Relaxed structures from a DFT study of interstitial H in amorphous Ga-Zn oxide (Ga:Zn = 1:2)

They can include metastable forms and reference structures, such as a clean host or a free molecule. Learned potentials proposed many of the starting structures, and made any amorphous part.

A periodic cell (Ga24HO84Zn48, charge +1), relaxed in HSE06:
157
Lattice="12.448 0 0 0 12.448 0 0 0 12.448" pbc="T T T"
O 6.5 0.041 0.068
Zn 8.879 2.736 0.067
Zn 12.254 10.467 0.083
Ga 11.741 4.344 0.22
Ga 8.977 5.781 0.236
O 10.796 5.91 0.204
Ga 8.361 12.24 0.194
O 11.395 12.194 0.229
Zn 6.474 4.387 0.251
Zn 9.355 8.989 0.27
Zn 4.78 7.323 0.484
O 2.854 12.38 0.661
Zn 11.923 7.365 0.796
O 2.936 7.656 0.81
Ga 2.391 1.673 0.871
O 10.686 2.993 0.924
Zn 11.941 1.452 1.018
O 7.107 2.69 0.97
O 4.02 2.517 1.092
O 5.728 9.071 1.087
O 0.719 4.673 1.24
O 6.102 6.061 1.21
Zn 5.627 1.338 1.259
Zn 7.18 7.738 1.406
Zn 2.154 10.743 1.495
O 9.006 12.119 1.868
O 8.691 5.146 1.968
O 8.65 8.729 2.039
O 0.255 10.681 2.118
O 1.142 1.966 2.236
Zn 10.82 11.56 2.301
O 12.43 7.767 2.595
Zn 10.167 4.15 2.711
Zn 2.624 7.316 2.662
Ga 5.001 9.555 2.746
O 3.5 10.577 2.8
Zn 7.435 2.529 2.888
Ga 1.048 3.905 2.877
Zn 6.938 5.386 2.893
O 6.424 0.86 3.036
Zn 4.239 3.22 3.022
O 2.767 4.449 3.223
Zn 7.646 11.778 3.161
O 11.415 0.768 3.313
O 4.484 7.846 3.268
Ga 12.344 9.423 3.406
O 6.383 10.431 3.529
O 9.161 2.757 3.679
O 6.072 3.784 3.665
Ga 9.195 8.572 3.737
O 10.583 9.993 3.683
O 11.835 4.51 3.777
Ga 0.7 1.124 3.857
Zn 3.422 12.036 4.026
Zn 11.808 6.492 4.066
O 3.872 1.668 4.217
O 7.088 6.788 4.2
O 9.957 6.994 4.205
O 1.856 6.873 4.335
Ga 10.048 1.341 4.411
O 1.578 12.234 4.619
O 1.059 2.722 4.704
Zn 5.615 0.925 4.804
Ga 5.433 7.315 4.778
H 8.758 3.756 4.866
Zn 2.897 5.365 4.889
O 9.044 12.317 4.882
O 0.65 9.506 5.093
O 8.376 9.316 5.23
Zn 8.576 6.291 5.357
Zn 6.493 10.198 5.424
Zn 9.876 10.609 5.441
O 4.681 5.835 5.544
O 4.686 11.749 5.533
Zn 12.062 3.618 5.621
Zn 6.484 3.669 5.567
Zn 2.77 2.401 5.651
O 8.437 4.266 5.664
Ga 1.194 7.862 5.732
O 10.775 2.141 5.926
O 5.367 8.718 5.903
O 6.83 1.684 6.128
O 12.173 6.834 6.081
Zn 0.943 11.215 6.122
Zn 8.171 0.339 6.596
O 2.832 4.238 6.566
Zn 3.898 9.238 6.959
O 7.354 11.046 7.044
Ga 3.677 12.19 6.989
Zn 9.324 3.195 7.084
O 8.94 7.122 7.067
Zn 10.876 7.731 7.123
O 2.394 7.956 7.097
O 10.356 9.691 7.122
O 2.72 1.272 7.202
Ga 4.427 5.077 7.193
O 5.721 3.848 7.342
Zn 8.327 9.042 7.283
O 2.524 10.748 7.258
O 11.96 12.11 7.301
O 12.279 3.345 7.608
Ga 11.397 1.452 7.723
O 9.417 1.334 7.891
Zn 5.941 2.01 7.892
Zn 1.678 3.882 8.041
O 5.004 0.281 8.244
O 9.765 4.428 8.443
Ga 11.258 10.72 8.354
Ga 6.109 11.225 8.395
O 4.995 9.822 8.473
O 4.014 6.119 8.616
Ga 9.083 6.124 8.61
Ga 2.422 7.051 8.656
Zn 11.608 4.948 8.844
O 1.184 5.714 9.018
Zn 2.971 1.175 9.148
O 10.8 6.875 9.07
Zn 1.788 10.318 9.128
O 12.442 9.587 9.175
O 8.005 8.994 9.279
O 7.474 5.951 9.384
Zn 8.537 1.111 9.567
O 11.75 1.442 9.625
O 6.954 2.225 9.577
O 2.146 2.885 9.625
O 10.107 11.32 9.685
O 7.235 11.884 9.732
O 2.192 11.999 9.936
Zn 7.201 4.133 9.985
O 2.627 8.4 9.97
Ga 8.486 10.527 10.082
Zn 4.55 9.088 10.155
Zn 11.67 8.118 10.311
Ga 0.589 2.443 10.449
Zn 4.606 5.812 10.448
Zn 7.222 7.545 10.438
Zn 6.006 0.875 10.71
Zn 10.906 0.235 10.893
O 4.121 1.278 10.901
O 12.328 4.204 10.852
Ga 1.337 5.433 10.91
O 5.509 4.215 11.038
O 5.326 7.54 11.018
O 4.581 10.698 11.235
Zn 3.844 3.232 11.349
O 3.001 5.036 11.376
Ga 3.297 11.979 11.373
O 9.099 1.039 11.473
O 0.658 7.088 11.501
O 8.367 4.389 11.646
Ga 2.051 8.301 11.793
O 8.275 10.485 11.931
O 0.978 1.92 12.133
O 8.28 7.397 12.121
O 11.165 8.899 12.105
O 1.646 10.022 12.159
Zn 6.055 10.568 12.419

A periodic cell (Ga24HO84Zn48, charge +1), relaxed in r2SCAN:
157
Lattice="12.448 0 0 0 12.448 0 0 0 12.448" pbc="T T T"
Zn 6.005 10.548 0.042
O 6.438 0.022 0.09
Zn 8.907 2.761 0.122
Zn 12.336 10.465 0.066
Ga 8.278 12.288 0.117
Zn 6.407 4.344 0.272
O 10.784 5.914 0.304
Zn 9.378 8.959 0.29
O 11.365 12.126 0.28
Ga 11.712 4.334 0.35
Ga 8.973 5.768 0.372
Zn 4.747 7.286 0.496
O 10.762 2.816 0.658
Zn 11.935 7.384 0.739
O 3.023 12.345 0.709
Zn 12.05 1.421 0.913
Ga 2.481 1.634 0.881
O 7.085 2.647 0.948
O 2.915 7.663 0.854
O 5.707 9.028 1.123
O 4.045 2.549 1.172
O 6.061 6.037 1.226
Zn 5.579 1.326 1.281
Zn 7.168 7.717 1.441
O 0.634 4.71 1.451
Zn 2.243 10.716 1.498
O 8.969 12.348 1.876
H 9.112 0.855 2.13
O 8.674 5.205 2.145
O 8.693 8.656 2.062
O 0.367 10.656 2.131
O 1.165 1.887 2.209
Zn 10.946 11.545 2.241
O 0.002 7.798 2.539
Zn 2.531 7.251 2.702
Ga 4.983 9.517 2.785
Zn 7.351 2.582 2.898
Zn 6.863 5.42 2.938
O 3.512 10.569 2.876
Ga 1.043 3.831 2.975
O 6.377 0.862 3.067
O 9.224 2.36 3.144
Zn 4.222 3.256 3.066
O 2.756 4.493 3.268
O 4.387 7.829 3.327
Zn 7.589 11.831 3.337
O 11.463 0.613 3.383
Zn 9.77 4.257 3.441
Ga 12.355 9.43 3.421
O 6.42 10.373 3.511
O 10.587 10.076 3.615
O 6.049 3.807 3.697
Ga 0.741 1.042 3.837
Ga 9.181 8.643 3.772
Zn 11.9 6.45 3.876
O 11.709 4.529 3.959
Zn 3.482 12.067 4.044
O 7.112 6.9 4.169
O 3.863 1.678 4.251
Ga 10.06 1.307 4.359
O 1.619 6.798 4.379
O 10.182 7.269 4.54
O 1.061 2.702 4.63
O 1.634 12.196 4.665
Ga 5.437 7.356 4.799
O 8.969 12.328 4.844
Zn 5.619 1.022 4.864
Zn 2.854 5.399 4.941
O 0.528 9.441 5.177
O 8.375 9.424 5.227
O 8.619 4.354 5.278
Zn 8.533 6.299 5.383
Zn 6.479 10.286 5.446
Zn 9.892 10.704 5.418
O 4.636 5.899 5.543
Zn 12.083 3.583 5.65
Zn 6.765 3.697 5.551
O 4.76 11.773 5.556
Zn 2.754 2.416 5.675
O 10.726 2.147 5.82
Ga 1.127 7.82 5.856
O 5.406 8.767 5.92
O 6.911 1.718 6.124
Zn 0.935 11.208 6.154
O 12.203 6.788 6.514
Zn 10.636 7.889 6.505
O 2.857 4.232 6.595
Zn 8.252 0.398 6.652
Zn 9.479 3.394 6.796
Zn 3.919 9.274 6.948
Ga 3.715 12.203 7.008
O 8.81 7.247 7.056
O 2.471 7.938 7.074
O 10.327 9.774 7.07
O 7.388 11.098 7.085
O 2.736 1.278 7.216
Ga 4.492 5.061 7.168
O 2.549 10.752 7.244
O 5.852 3.897 7.278
Zn 8.27 9.148 7.338
O 11.96 12.119 7.297
O 12.43 3.095 7.494
Ga 11.441 1.468 7.763
O 9.471 1.441 7.885
Zn 5.995 2.065 7.879
O 10.096 4.734 7.969
Zn 1.674 3.833 8.062
Zn 11.805 5.715 8.174
O 5.049 0.341 8.251
Ga 11.27 10.719 8.351
Ga 6.136 11.275 8.445
O 5 9.879 8.47
O 4.093 6.103 8.609
Ga 9.162 6.212 8.578
Ga 2.511 7.046 8.651
O 1.212 5.735 8.964
Zn 1.842 10.308 9.127
Zn 2.956 1.179 9.161
O 10.709 7.033 9.205
O 0.038 9.645 9.194
O 7.944 9.027 9.341
O 7.581 5.912 9.394
Zn 8.578 1.171 9.538
O 6.974 2.262 9.592
O 11.776 1.431 9.685
O 2.177 2.909 9.677
O 10.12 11.308 9.704
O 7.264 11.929 9.788
O 2.245 11.983 9.925
Zn 7.202 4.154 10.035
O 2.684 8.398 9.963
Zn 4.628 9.073 10.138
Ga 8.495 10.54 10.138
Zn 11.64 8.228 10.313
Ga 0.575 2.494 10.508
Zn 4.62 5.834 10.468
Zn 7.283 7.496 10.472
Zn 6 0.938 10.715
Zn 10.9 0.239 10.925
O 4.12 1.298 10.917
Ga 1.278 5.47 10.877
O 5.472 4.2 11.027
O 12.416 4.191 11.043
O 5.369 7.536 11.04
Zn 3.74 3.276 11.193
O 4.616 10.678 11.221
O 2.973 5.122 11.344
Ga 3.33 11.965 11.377
O 9.087 1.049 11.453
O 0.652 7.142 11.485
O 8.312 4.419 11.753
Ga 2.087 8.301 11.787
O 8.308 10.505 12.013
O 1.12 1.746 12.078
O 11.179 8.952 12.125
O 1.723 10.049 12.139
O 8.279 7.385 12.184

A periodic cell (Ga24HO84Zn48, charge +1), relaxed in HSE06:
157
Lattice="12.448 0 0 0 12.448 0 0 0 12.448" pbc="T T T"
Zn 6 10.55 0.033
O 6.437 0.023 0.08
Zn 8.909 2.764 0.115
Zn 12.338 10.452 0.081
Ga 8.271 12.292 0.113
Zn 6.406 4.348 0.269
Ga 11.713 4.331 0.348
O 10.781 5.903 0.322
Zn 9.365 8.957 0.283
O 11.379 12.124 0.286
Ga 8.973 5.766 0.382
Zn 4.76 7.298 0.492
O 10.766 2.815 0.643
Zn 11.928 7.379 0.742
O 3.008 12.347 0.692
O 2.922 7.646 0.848
Zn 12.058 1.427 0.903
Ga 2.478 1.632 0.885
O 7.085 2.647 0.941
O 5.715 9.036 1.13
O 4.039 2.536 1.183
O 6.064 6.04 1.232
Zn 5.583 1.326 1.276
O 0.634 4.686 1.447
Zn 7.17 7.72 1.444
Zn 2.248 10.718 1.491
O 8.966 12.356 1.865
H 9.11 0.855 2.123
O 8.67 5.204 2.148
O 8.703 8.645 2.064
O 0.373 10.649 2.138
O 1.162 1.874 2.209
Zn 10.959 11.55 2.246
O 12.441 7.799 2.546
Zn 2.553 7.245 2.704
Ga 4.993 9.525 2.79
Zn 7.349 2.579 2.886
Zn 6.857 5.416 2.942
O 3.533 10.585 2.856
Ga 1.036 3.824 2.975
O 6.375 0.863 3.064
O 9.222 2.357 3.141
Zn 4.213 3.249 3.072
O 2.743 4.485 3.278
O 4.39 7.844 3.331
Zn 7.589 11.839 3.326
O 11.461 0.609 3.397
Zn 9.764 4.254 3.448
Ga 12.359 9.426 3.422
O 6.428 10.377 3.514
O 10.594 10.073 3.614
O 6.049 3.8 3.695
Ga 0.739 1.034 3.83
Ga 9.202 8.645 3.764
Zn 11.906 6.449 3.884
O 11.716 4.527 3.955
Zn 3.479 12.056 4.059
O 7.09 6.886 4.182
O 3.861 1.678 4.261
Ga 10.053 1.308 4.353
O 1.622 6.811 4.384
O 10.182 7.267 4.535
O 1.058 2.688 4.62
O 1.631 12.199 4.664
Ga 5.424 7.353 4.803
O 8.969 12.33 4.84
Zn 5.616 1.018 4.861
Zn 2.837 5.394 4.946
O 0.534 9.445 5.173
O 8.389 9.406 5.22
O 8.614 4.365 5.285
Zn 8.522 6.313 5.386
Zn 6.496 10.259 5.445
Zn 9.882 10.702 5.408
Zn 6.765 3.696 5.547
O 4.612 5.908 5.547
Zn 12.082 3.549 5.638
O 4.759 11.775 5.562
Zn 2.744 2.404 5.68
O 10.701 2.152 5.812
Ga 1.134 7.832 5.856
O 5.398 8.763 5.914
O 6.91 1.718 6.122
Zn 0.947 11.215 6.16
O 12.206 6.817 6.515
Zn 10.629 7.902 6.483
Zn 8.255 0.405 6.644
O 2.843 4.226 6.596
Zn 9.492 3.41 6.795
Zn 3.924 9.272 6.959
Ga 3.73 12.2 7.019
O 8.821 7.249 7.062
O 2.463 7.948 7.085
O 10.328 9.786 7.068
O 7.4 11.093 7.08
O 2.753 1.269 7.222
Ga 4.477 5.057 7.159
O 5.831 3.896 7.262
O 2.557 10.759 7.254
O 11.965 12.12 7.312
Zn 8.289 9.148 7.354
O 12.43 3.063 7.484
Ga 11.44 1.461 7.784
O 9.482 1.43 7.891
Zn 5.999 2.07 7.873
O 10.112 4.745 7.968
Zn 1.656 3.834 8.062
O 5.066 0.332 8.248
Zn 11.804 5.761 8.177
Ga 11.266 10.722 8.351
Ga 6.15 11.271 8.433
O 5.017 9.878 8.47
O 4.081 6.096 8.598
Ga 9.172 6.213 8.578
Ga 2.51 7.045 8.651
O 1.21 5.741 8.963
Zn 1.831 10.314 9.13
Zn 2.924 1.177 9.163
O 10.701 7.039 9.226
O 0.03 9.652 9.195
O 7.597 5.912 9.392
O 7.95 9.036 9.351
Zn 8.577 1.177 9.539
O 6.978 2.267 9.584
O 11.778 1.432 9.7
O 2.163 2.909 9.676
O 10.123 11.302 9.709
O 7.268 11.928 9.778
O 2.24 11.982 9.937
Zn 7.203 4.159 10.045
O 2.684 8.384 9.97
Zn 4.619 9.077 10.135
Ga 8.497 10.549 10.139
Zn 11.643 8.236 10.322
Ga 0.568 2.502 10.516
Zn 4.615 5.84 10.455
Zn 7.288 7.492 10.471
Zn 5.998 0.935 10.693
Zn 10.897 0.232 10.932
O 4.12 1.3 10.906
Ga 1.274 5.473 10.873
O 5.469 4.209 11.024
O 12.416 4.197 11.043
O 5.373 7.538 11.034
Zn 3.737 3.285 11.171
O 4.609 10.68 11.222
O 2.967 5.128 11.324
Ga 3.34 11.978 11.371
O 9.086 1.044 11.453
O 0.654 7.138 11.489
O 8.311 4.425 11.76
Ga 2.089 8.287 11.791
O 8.309 10.513 12.009
O 1.129 1.772 12.082
O 11.173 8.948 12.138
O 1.717 10.024 12.149
O 8.279 7.376 12.191

A periodic cell (Ga24HO84Zn48, charge +1), relaxed in r2SCAN:
157
Lattice="12.448 0 0 0 12.448 0 0 0 12.448" pbc="T T T"
Zn 6.074 10.549 0.013
O 6.487 0.048 0.085
Zn 8.923 2.681 0.063
Zn 12.323 10.494 0.07
Zn 6.385 4.327 0.25
Ga 9.002 5.829 0.169
Ga 8.345 12.239 0.207
O 11.386 12.154 0.228
Zn 9.351 9.006 0.278
Ga 11.716 4.336 0.39
O 10.786 5.931 0.351
Zn 4.751 7.303 0.491
O 10.757 2.822 0.646
O 3.03 12.358 0.71
Zn 11.939 7.42 0.755
Ga 2.496 1.649 0.878
O 2.924 7.677 0.851
Zn 12.032 1.415 0.956
O 7.15 2.72 1.024
O 5.732 9.026 1.119
O 4.079 2.547 1.171
O 6.073 6.031 1.217
Zn 5.62 1.334 1.267
Zn 7.175 7.715 1.431
O 0.599 4.75 1.524
Zn 2.217 10.748 1.489
H 8.51 4.215 1.839
O 8.982 12.027 1.872
O 8.799 8.453 2.041
O 8.672 5.138 2.104
O 0.337 10.723 2.129
O 1.201 1.908 2.219
Zn 10.836 11.557 2.214
O 0.104 7.843 2.534
Zn 2.475 7.333 2.702
Ga 4.967 9.52 2.764
O 3.475 10.545 2.871
Zn 7.375 2.447 2.976
Ga 1.069 3.814 2.996
Zn 6.669 5.412 2.973
O 6.355 0.805 3.06
Zn 4.226 3.195 3.084
Zn 7.629 11.771 3.194
O 11.455 0.677 3.283
O 9.213 2.598 3.294
O 2.782 4.455 3.292
O 4.365 7.835 3.326
Ga 12.396 9.487 3.42
O 6.396 10.366 3.502
O 10.614 10.039 3.642
O 6.055 3.754 3.715
Ga 0.724 1.036 3.821
Zn 9.808 4.363 3.784
Ga 9.251 8.633 3.755
Zn 11.979 6.489 3.871
O 11.748 4.587 4.048
Zn 3.456 12.043 4.044
O 7.068 6.875 4.147
Ga 10.047 1.336 4.274
O 3.859 1.64 4.271
O 1.625 6.805 4.404
O 10.192 7.211 4.527
O 1.056 2.686 4.637
O 1.602 12.184 4.653
Ga 5.404 7.375 4.806
O 8.987 12.357 4.822
Zn 5.62 0.953 4.866
Zn 2.86 5.399 4.938
O 8.388 9.392 5.191
O 0.564 9.457 5.176
O 8.581 4.438 5.416
Zn 8.449 6.381 5.429
Zn 6.494 10.283 5.416
Zn 9.87 10.729 5.396
O 4.644 5.892 5.544
Zn 6.758 3.681 5.577
O 4.726 11.735 5.561
Zn 2.747 2.408 5.678
Zn 12.102 3.568 5.682
O 10.722 2.142 5.793
Ga 1.144 7.843 5.878
O 5.434 8.763 5.945
O 6.889 1.711 6.12
Zn 0.928 11.219 6.167
Zn 10.637 7.903 6.468
Zn 8.276 0.424 6.61
O 2.853 4.228 6.599
O 12.22 6.85 6.578
Zn 9.508 3.38 6.844
Zn 3.931 9.291 6.95
O 10.324 9.787 7.043
O 7.392 11.112 7.04
Ga 3.691 12.202 7.009
O 8.831 7.277 7.083
O 2.506 7.935 7.075
O 2.705 1.271 7.221
Ga 4.485 5.057 7.173
O 5.845 3.895 7.308
Zn 8.274 9.177 7.315
O 2.534 10.748 7.257
O 11.964 12.119 7.308
O 12.441 3.077 7.509
Ga 11.449 1.463 7.76
O 9.475 1.457 7.883
Zn 5.983 2.055 7.883
O 10.129 4.748 7.991
Zn 1.675 3.835 8.074
O 5.035 0.342 8.231
Zn 11.813 5.759 8.211
Ga 11.258 10.715 8.34
Ga 6.136 11.285 8.399
O 4.996 9.895 8.475
O 4.093 6.101 8.616
Ga 9.175 6.215 8.588
Ga 2.518 7.054 8.657
O 1.222 5.742 8.98
Zn 1.828 10.318 9.14
Zn 2.948 1.179 9.164
O 0.026 9.648 9.193
O 10.695 7.013 9.295
O 7.917 9.047 9.293
O 7.587 5.912 9.393
Zn 8.576 1.151 9.53
O 6.98 2.26 9.589
O 11.778 1.447 9.683
O 2.174 2.911 9.692
O 10.101 11.31 9.681
O 7.251 11.939 9.744
O 2.257 11.984 9.94
Zn 7.181 4.15 9.991
O 2.677 8.408 9.967
Zn 4.612 9.099 10.144
Ga 8.471 10.552 10.108
Zn 11.638 8.255 10.333
Zn 7.238 7.536 10.398
Ga 0.566 2.505 10.529
Zn 4.603 5.838 10.477
Zn 6.031 0.916 10.726
Zn 10.902 0.242 10.9
O 4.142 1.299 10.907
Ga 1.278 5.483 10.893
O 5.47 4.201 11.014
O 5.354 7.543 11.031
O 12.418 4.208 11.078
Zn 3.733 3.271 11.17
O 4.627 10.676 11.255
O 9.069 0.997 11.447
O 2.972 5.121 11.361
Ga 3.355 11.977 11.384
O 0.65 7.153 11.502
O 8.325 4.392 11.737
Ga 2.085 8.316 11.792
O 8.236 10.463 11.96
O 1.119 1.779 12.103
O 8.251 7.418 12.114
O 11.168 8.966 12.146
O 1.705 10.056 12.142

A periodic cell (Ga24HO84Zn48, charge +1), relaxed in HSE06:
157
Lattice="12.448 0 0 0 12.448 0 0 0 12.448" pbc="T T T"
Zn 6.069 10.549 0.003
O 6.486 0.05 0.076
Zn 8.928 2.681 0.061
Zn 12.325 10.48 0.088
Zn 6.385 4.332 0.248
Ga 9.004 5.825 0.178
Ga 8.336 12.233 0.198
O 11.405 12.154 0.232
Zn 9.339 9.003 0.274
Ga 11.719 4.335 0.387
O 10.784 5.921 0.363
Zn 4.76 7.314 0.487
O 10.765 2.822 0.632
O 3.017 12.359 0.693
Zn 11.933 7.416 0.758
O 2.927 7.66 0.844
Zn 12.046 1.42 0.939
Ga 2.498 1.645 0.887
O 7.152 2.723 1.021
O 5.735 9.033 1.125
O 4.076 2.531 1.186
O 6.074 6.032 1.223
Zn 5.629 1.333 1.27
Zn 7.174 7.718 1.428
O 0.597 4.728 1.524
Zn 2.222 10.75 1.484
H 8.492 4.22 1.837
O 8.977 12.008 1.855
O 8.799 8.447 2.042
O 8.664 5.137 2.099
O 0.342 10.716 2.135
O 1.196 1.895 2.218
Zn 10.838 11.567 2.215
O 0.095 7.842 2.54
Zn 2.49 7.331 2.704
Ga 4.976 9.527 2.769
O 3.494 10.559 2.855
Zn 7.374 2.453 2.969
Ga 1.064 3.804 2.997
Zn 6.663 5.413 2.978
O 6.361 0.81 3.063
Zn 4.22 3.189 3.092
Zn 7.632 11.779 3.188
O 11.451 0.667 3.303
O 9.215 2.592 3.286
O 2.769 4.444 3.302
O 4.367 7.849 3.331
Ga 12.394 9.482 3.419
O 6.402 10.37 3.505
O 10.616 10.034 3.637
O 6.056 3.753 3.716
Ga 9.262 8.631 3.746
Ga 0.72 1.026 3.814
Zn 9.809 4.352 3.786
Zn 11.984 6.486 3.884
O 11.753 4.583 4.047
Zn 3.455 12.034 4.06
O 7.049 6.864 4.164
Ga 10.042 1.339 4.274
O 3.862 1.639 4.283
O 1.627 6.818 4.409
O 10.19 7.21 4.521
O 1.052 2.67 4.625
O 1.602 12.189 4.654
Ga 5.392 7.374 4.811
O 8.989 12.36 4.822
Zn 5.62 0.952 4.867
Zn 2.843 5.396 4.941
O 8.398 9.374 5.186
O 0.565 9.462 5.171
O 8.584 4.444 5.418
Zn 8.446 6.388 5.431
Zn 6.506 10.26 5.415
Zn 9.861 10.723 5.383
O 4.619 5.903 5.548
Zn 6.763 3.683 5.577
O 4.726 11.738 5.568
Zn 2.737 2.396 5.681
Zn 12.102 3.534 5.672
O 10.698 2.151 5.788
Ga 1.148 7.858 5.878
O 5.425 8.761 5.941
O 6.892 1.713 6.12
Zn 0.938 11.227 6.17
Zn 10.63 7.915 6.448
Zn 8.28 0.43 6.604
O 2.841 4.223 6.599
O 12.22 6.876 6.572
Zn 9.519 3.392 6.849
Zn 3.934 9.291 6.961
O 10.324 9.798 7.04
O 7.402 11.108 7.036
Ga 3.703 12.201 7.018
O 8.841 7.276 7.087
O 2.495 7.947 7.086
O 2.719 1.264 7.226
Ga 4.47 5.053 7.163
O 5.825 3.895 7.293
Zn 8.289 9.175 7.326
O 2.54 10.757 7.266
O 11.968 12.121 7.323
O 12.441 3.05 7.503
Ga 11.45 1.456 7.785
O 9.488 1.451 7.891
Zn 5.99 2.061 7.879
O 10.144 4.758 7.991
Zn 1.659 3.837 8.073
O 5.049 0.338 8.227
Zn 11.812 5.802 8.21
Ga 11.252 10.719 8.339
Ga 6.145 11.284 8.386
O 5.009 9.896 8.475
O 4.081 6.095 8.604
Ga 9.186 6.217 8.586
Ga 2.517 7.054 8.656
O 1.219 5.749 8.978
Zn 1.817 10.327 9.141
Zn 2.92 1.178 9.166
O 0.017 9.658 9.194
O 10.688 7.024 9.306
O 7.921 9.053 9.299
O 7.603 5.91 9.391
Zn 8.575 1.152 9.533
O 6.986 2.264 9.583
O 11.781 1.449 9.701
O 2.163 2.913 9.689
O 10.101 11.304 9.685
O 7.255 11.938 9.732
Zn 7.185 4.155 10.004
O 2.678 8.395 9.973
O 2.254 11.983 9.95
Zn 4.604 9.104 10.141
Ga 8.47 10.558 10.104
Zn 11.64 8.263 10.341
Zn 7.245 7.53 10.396
Ga 0.563 2.514 10.537
Zn 4.601 5.845 10.463
Zn 6.03 0.915 10.71
Zn 10.9 0.233 10.908
O 4.143 1.303 10.898
Ga 1.276 5.488 10.887
O 5.468 4.21 11.013
O 5.357 7.546 11.024
Zn 3.73 3.28 11.147
O 12.421 4.214 11.079
O 2.968 5.128 11.341
O 4.622 10.681 11.252
Ga 3.365 11.99 11.377
O 9.069 0.99 11.451
O 0.652 7.15 11.504
O 8.328 4.394 11.744
Ga 2.086 8.304 11.796
O 8.23 10.463 11.95
O 1.135 1.808 12.106
O 8.253 7.407 12.119
O 11.161 8.962 12.157
O 1.701 10.034 12.151

A periodic cell (Ga24HO84Zn48, charge -1), relaxed in r2SCAN:
157
Lattice="12.448 0 0 0 12.448 0 0 0 12.448" pbc="T T T"
O 6.452 0.012 0.082
O 11.426 12.122 0.11
Zn 8.892 2.733 0.167
Ga 8.317 12.238 0.199
Zn 6.414 4.376 0.287
Zn 9.304 9.02 0.324
Ga 11.713 4.323 0.356
Ga 8.974 5.784 0.379
O 10.797 5.92 0.357
Zn 4.728 7.309 0.488
O 10.769 2.791 0.607
O 3.001 12.344 0.663
Zn 11.919 7.439 0.751
O 2.888 7.667 0.798
Zn 12.031 1.37 0.927
Ga 2.459 1.625 0.867
O 7.057 2.672 0.945
O 4.04 2.536 1.107
O 5.689 9.033 1.111
O 6.017 6.05 1.24
Zn 5.593 1.312 1.262
O 0.675 4.617 1.422
Zn 7.147 7.704 1.521
Zn 2.093 10.781 1.451
O 9.027 12.007 1.839
O 8.63 5.24 2.131
O 8.638 8.714 2.088
Zn 10.897 11.516 2.116
O 1.173 1.801 2.221
O 0.332 10.834 2.224
O 0.186 7.851 2.489
Zn 2.383 7.414 2.668
Ga 4.92 9.559 2.742
O 3.417 10.574 2.812
Zn 7.42 2.52 2.872
Zn 6.83 5.378 2.945
O 6.428 0.827 3.017
Zn 4.238 3.19 3.025
Ga 1.016 3.757 2.977
Zn 7.667 11.75 3.165
O 11.428 0.633 3.305
O 9.24 2.572 3.282
O 2.742 4.354 3.295
O 4.287 7.881 3.311
Ga 12.421 9.497 3.39
Zn 9.757 4.433 3.507
O 6.344 10.419 3.488
O 6.042 3.751 3.661
O 10.641 10.002 3.681
Ga 0.697 0.936 3.845
Ga 9.278 8.623 3.756
O 11.757 4.553 3.919
Zn 11.95 6.495 3.878
O 7.051 6.905 4.12
Zn 3.408 12.01 4.053
O 3.85 1.614 4.198
Ga 10.04 1.324 4.29
O 10.134 7.085 4.304
O 1.585 6.739 4.375
O 1.006 2.621 4.629
Ga 5.386 7.38 4.742
Zn 5.638 0.958 4.781
O 1.601 12.185 4.811
O 9.004 12.328 4.849
Zn 2.866 5.386 4.871
O 0.682 9.401 5.077
O 8.41 9.394 5.206
O 8.547 4.458 5.336
Zn 8.538 6.414 5.351
Zn 6.516 10.272 5.391
Zn 9.917 10.69 5.437
Zn 6.738 3.692 5.515
O 4.625 5.905 5.502
O 4.749 11.772 5.515
Zn 2.738 2.405 5.592
Zn 12.054 3.594 5.59
O 10.697 2.183 5.808
Ga 1.129 7.799 5.843
O 5.419 8.768 5.886
O 6.864 1.719 6.087
Zn 0.92 11.08 6.264
O 2.862 4.224 6.547
O 12.183 6.808 6.533
Zn 8.244 0.424 6.597
Zn 9.372 3.41 6.77
Zn 3.957 9.291 6.944
O 2.504 7.918 7.034
O 7.375 11.111 7.038
Ga 3.725 12.27 6.955
Ga 4.482 5.065 7.128
O 8.847 7.283 7.051
Zn 10.77 7.964 7.067
O 2.771 1.357 7.209
O 10.294 9.847 7.188
O 5.845 3.91 7.261
Zn 8.26 9.18 7.312
O 2.686 10.778 7.274
O 11.881 12.3 7.328
O 12.363 3.31 7.489
H 0.388 10 7.554
Ga 11.34 1.598 7.726
O 9.364 1.564 7.857
Zn 5.997 2.075 7.864
Zn 1.723 3.792 8.021
O 10.018 4.699 8.023
Zn 11.816 5.481 8.085
O 5.047 0.344 8.218
Ga 11.338 10.845 8.396
Ga 6.114 11.273 8.395
O 5.118 9.781 8.459
O 4.087 6.09 8.589
Ga 9.126 6.208 8.551
Ga 2.505 7.036 8.614
O 1.207 5.735 8.942
O 10.751 7.102 9.034
Zn 1.69 10.338 9.034
Zn 2.948 1.177 9.155
O 8.014 9.011 9.328
O 7.584 5.93 9.433
Zn 8.535 1.137 9.523
O 6.942 2.272 9.592
O 9.999 11.51 9.598
O 11.699 1.588 9.653
O 2.154 2.908 9.661
O 7.207 11.931 9.749
O 12.287 9.987 9.832
O 2.627 8.415 9.909
O 2.206 11.982 9.902
Zn 7.219 4.148 10.064
Zn 4.576 9.076 10.117
Ga 8.482 10.578 10.082
Zn 11.523 8.172 10.379
Ga 0.552 2.543 10.509
Zn 4.612 5.83 10.453
Zn 7.272 7.54 10.488
Zn 6.013 0.916 10.732
Zn 10.818 0.388 10.877
O 4.117 1.286 10.88
Ga 1.275 5.489 10.852
O 5.475 4.217 11.042
O 12.388 4.242 11.027
O 5.344 7.541 11.02
Zn 3.76 3.261 11.238
O 4.604 10.67 11.201
O 2.965 5.112 11.321
Ga 3.31 11.946 11.344
O 9 1.048 11.471
O 0.62 7.153 11.458
O 8.333 4.417 11.766
Ga 2.053 8.328 11.751
Zn 12.277 10.545 11.832
O 8.224 10.474 11.93
O 1.101 1.801 12.075
O 1.683 10.059 12.122
O 8.253 7.388 12.207
O 11.104 8.933 12.169
Zn 6.047 10.525 12.426
